Relaxed structures: P4/nmm PrSF(001) on Fd-3m Si(100)

5 cells of PrSF(001) on 5 of Si(100), with [1-20] along [01-3]; the film is strained by −3.3% and −3.3% in the plane and +3.6% along its normal. The learned potential PET-MAD placed the film on the substrate, for up to three pairs of terminations. DFT then relaxed up to 6 Å on each side of the interface, with the rest of the substrate held and the rest of the film rigid, and the same atoms of each slab alone.

The interface (30 F, 10 H, 30 Pr, 30 S and 85 Si atoms), relaxed in r2SCAN+rVV10:
185
Lattice="3.8403 7.6806 0 -7.6806 3.8403 0 0 0 60.48" pbc="T T F"
H -1.918 1.659 7.803
H -5.758 5.5 7.803
H -1.918 5.5 7.803
H 1.923 5.5 7.803
H -1.918 9.34 7.803
H -5.766 3.691 8.953
H -1.926 3.691 8.953
H -5.766 7.531 8.953
H -1.926 7.531 8.953
H 1.915 7.531 8.953
Si -1.92 2.223 9.177
Si -5.761 6.063 9.177
Si -1.92 6.063 9.177
Si 1.92 6.063 9.177
Si -1.92 9.904 9.177
Si -0.001 1.895 10.468
Si -3.842 5.736 10.468
Si -0.001 5.736 10.468
Si -3.842 9.576 10.468
Si -0.001 9.576 10.468
Si -3.84 3.818 11.824
Si 0 3.818 11.824
Si -3.84 7.658 11.824
Si 0 7.658 11.824
Si -3.84 11.498 11.824
Si -5.761 3.842 13.18
Si -1.921 3.842 13.18
Si 1.92 3.842 13.18
Si -1.921 7.683 13.18
Si 1.92 7.683 13.18
Si -1.92 1.92 14.535
Si -5.76 5.76 14.535
Si -1.92 5.76 14.535
Si 1.92 5.76 14.535
Si -1.92 9.601 14.535
Si -3.84 1.92 15.893
Si 0 1.92 15.893
Si -3.84 5.76 15.893
Si 0 5.76 15.893
Si -3.84 9.601 15.893
Si 0 0 17.25
Si -3.84 3.84 17.25
Si 0 3.84 17.25
Si -3.84 7.681 17.25
Si 0 7.681 17.25
Si -5.76 3.84 18.608
Si -1.92 3.84 18.608
Si 1.92 3.84 18.608
Si -1.92 7.681 18.608
Si 1.92 7.681 18.608
Si -1.92 1.92 19.966
Si -5.76 5.76 19.966
Si -1.92 5.76 19.966
Si 1.92 5.76 19.966
Si -1.92 9.601 19.966
Si -3.84 1.92 21.324
Si 0 1.92 21.324
Si -3.84 5.76 21.324
Si 0 5.76 21.324
Si -3.84 9.601 21.324
Si 0 0 22.681
Si -3.84 3.84 22.681
Si 0 3.84 22.681
Si -3.84 7.681 22.681
Si 0 7.681 22.681
Si -5.76 3.84 24.039
Si -1.92 3.84 24.039
Si 1.92 3.84 24.039
Si -1.92 7.681 24.039
Si 1.92 7.681 24.039
Si -1.92 1.92 25.397
Si -5.76 5.76 25.397
Si -1.92 5.76 25.397
Si 1.92 5.76 25.397
Si -1.92 9.601 25.397
Si -0.004 1.815 26.738
Si -3.83 5.854 26.747
Si -3.845 1.945 26.759
Si -0.003 5.733 26.754
Si -3.838 9.582 26.795
Si 0.026 3.735 28.021
Si -3.835 3.943 28.045
Si 0.006 7.679 28.103
Si 3.807 7.621 28.204
Si -3.815 7.708 28.239
Si -1.897 3.788 29.343
Si 1.857 3.773 29.479
Si -5.719 3.889 29.473
Si 1.847 7.628 29.56
Si -1.844 7.71 29.634
Si -1.136 5.652 30.558
Si -0.938 9.723 30.596
Si -2.391 1.973 30.743
Si 1.246 5.633 30.756
Si -5.453 5.754 30.891
S 0.577 2.022 32.584
S -1.783 5.232 32.699
S -4.949 2.75 32.785
S -4.011 8.277 32.863
S 1.233 7.499 33.073
Pr -2.161 2.458 33.767
Pr 0.963 4.794 33.768
Pr -4.489 5.588 33.767
Pr -3.745 10.907 33.873
Pr -1.414 7.835 33.954
F -0.612 3.615 35.342
F -3.315 4.022 35.343
F -0.963 0.97 35.431
F -6.002 4.378 35.385
F -5.63 7.06 35.411
F 2.454 5.917 35.485
F -0.277 6.264 35.471
F -2.93 6.669 35.462
F 0.108 9.052 35.492
F -2.55 9.413 35.48
Pr 0.527 2.096 37.08
Pr -4.853 2.872 37.104
Pr -1.782 5.14 37.088
Pr 1.286 7.468 37.079
Pr -4.091 8.225 37.101
S -2.166 2.472 37.997
S 0.906 4.776 37.997
S -4.471 5.544 37.997
S -1.398 7.848 37.997
S -3.703 10.92 37.997
S 0.522 2.087 40.069
S -4.854 2.856 40.069
S -1.782 5.16 40.069
S 1.29 7.464 40.069
S -4.086 8.232 40.069
Pr -2.167 2.47 40.993
Pr 0.905 4.774 40.993
Pr -4.472 5.543 40.993
Pr -1.399 7.847 40.993
Pr -3.704 10.919 40.993
F -1.015 0.935 42.625
F -0.631 3.623 42.623
F -3.319 4.007 42.625
F -6.007 4.391 42.623
F 2.441 5.927 42.623
F -0.247 6.311 42.625
F -2.935 6.695 42.623
F -5.624 7.079 42.625
F 0.137 8.999 42.623
F -2.551 9.384 42.625
Pr 0.521 2.087 44.256
Pr -4.855 2.855 44.256
Pr -1.783 5.159 44.256
Pr 1.289 7.464 44.256
Pr -4.087 8.232 44.256
S -2.166 2.472 45.178
S 0.906 4.776 45.178
S -4.471 5.544 45.178
S -1.398 7.848 45.178
S -3.703 10.92 45.178
S 0.522 2.087 47.25
S -4.854 2.856 47.25
S -1.782 5.16 47.25
S 1.29 7.464 47.25
S -4.086 8.232 47.25
Pr -2.168 2.469 48.197
Pr 0.904 4.773 48.197
Pr -4.472 5.541 48.197
Pr -1.4 7.845 48.197
Pr -3.704 10.918 48.197
F -1.015 0.928 49.871
F -0.625 3.62 49.87
F -3.319 4 49.871
F -6.002 4.388 49.87
F 2.447 5.925 49.87
F -0.247 6.305 49.871
F -2.929 6.693 49.87
F -5.623 7.073 49.871
F 0.143 8.997 49.87
F -2.551 9.377 49.871
Pr 0.52 2.079 51.555
Pr -4.857 2.847 51.555
Pr -1.784 5.151 51.555
Pr 1.288 7.455 51.555
Pr -4.088 8.223 51.555
S -2.165 2.467 52.564
S 0.907 4.771 52.564
S -4.47 5.539 52.564
S -1.397 7.844 52.564
S -3.702 10.916 52.564

The strained slab of P4/nmm PrSF(001) alone (30 F, 30 Pr and 30 S atoms), relaxed in r2SCAN+rVV10:
90
Lattice="3.8403 7.6806 0 -7.6806 3.8403 0 0 0 33.6" pbc="T T F"
S 0.519 2.071 6.979
S -4.857 2.839 6.979
S -1.785 5.143 6.979
S 1.287 7.447 6.979
S -4.089 8.215 6.979
Pr -2.169 2.455 7.984
Pr 0.903 4.759 7.984
Pr -4.473 5.527 7.984
Pr -1.401 7.831 7.985
Pr -3.705 10.903 7.984
F -1.017 0.918 9.619
F -0.633 3.606 9.62
F -3.321 3.99 9.62
F -6.009 4.374 9.619
F 2.439 5.91 9.619
F -0.249 6.295 9.62
F -2.937 6.678 9.62
F -5.626 7.063 9.619
F 0.135 8.982 9.619
F -2.553 9.367 9.619
Pr 0.519 2.07 11.249
Pr -4.857 2.838 11.249
Pr -1.785 5.142 11.249
Pr 1.287 7.446 11.249
Pr -4.089 8.214 11.249
S -2.169 2.454 12.178
S 0.903 4.758 12.178
S -4.473 5.526 12.178
S -1.401 7.83 12.178
S -3.705 10.903 12.178
S 0.519 2.07 14.249
S -4.857 2.838 14.249
S -1.785 5.142 14.249
S 1.287 7.446 14.249
S -4.089 8.214 14.249
Pr -2.17 2.453 15.173
Pr 0.902 4.757 15.173
Pr -4.475 5.525 15.173
Pr -1.402 7.829 15.173
Pr -3.707 10.901 15.173
F -1.018 0.917 16.805
F -0.634 3.605 16.804
F -3.322 3.99 16.805
F -6.01 4.373 16.804
F 2.438 5.909 16.804
F -0.25 6.294 16.805
F -2.938 6.677 16.804
F -5.627 7.062 16.805
F 0.134 8.981 16.804
F -2.554 9.366 16.805
Pr 0.518 2.07 18.436
Pr -4.858 2.838 18.436
Pr -1.786 5.142 18.436
Pr 1.286 7.446 18.436
Pr -4.09 8.214 18.436
S -2.169 2.454 19.359
S 0.903 4.758 19.359
S -4.473 5.526 19.359
S -1.401 7.83 19.359
S -3.705 10.903 19.359
S 0.519 2.07 21.43
S -4.857 2.838 21.43
S -1.785 5.142 21.43
S 1.287 7.446 21.43
S -4.089 8.214 21.43
Pr -2.171 2.451 22.378
Pr 0.901 4.755 22.378
Pr -4.475 5.523 22.378
Pr -1.403 7.828 22.378
Pr -3.707 10.9 22.378
F -0.628 3.603 24.05
F -6.005 4.371 24.05
F 2.444 5.907 24.05
F -2.932 6.675 24.05
F 0.14 8.979 24.05
F -1.018 0.911 24.051
F -3.322 3.983 24.051
F -0.25 6.287 24.051
F -5.626 7.055 24.051
F -2.554 9.359 24.051
Pr 0.517 2.061 25.735
Pr -4.859 2.829 25.735
Pr -1.787 5.134 25.735
Pr 1.285 7.438 25.735
Pr -4.091 8.206 25.735
S -2.168 2.45 26.745
S 0.904 4.754 26.745
S -4.473 5.522 26.745
S -1.4 7.826 26.745
S -3.704 10.898 26.745
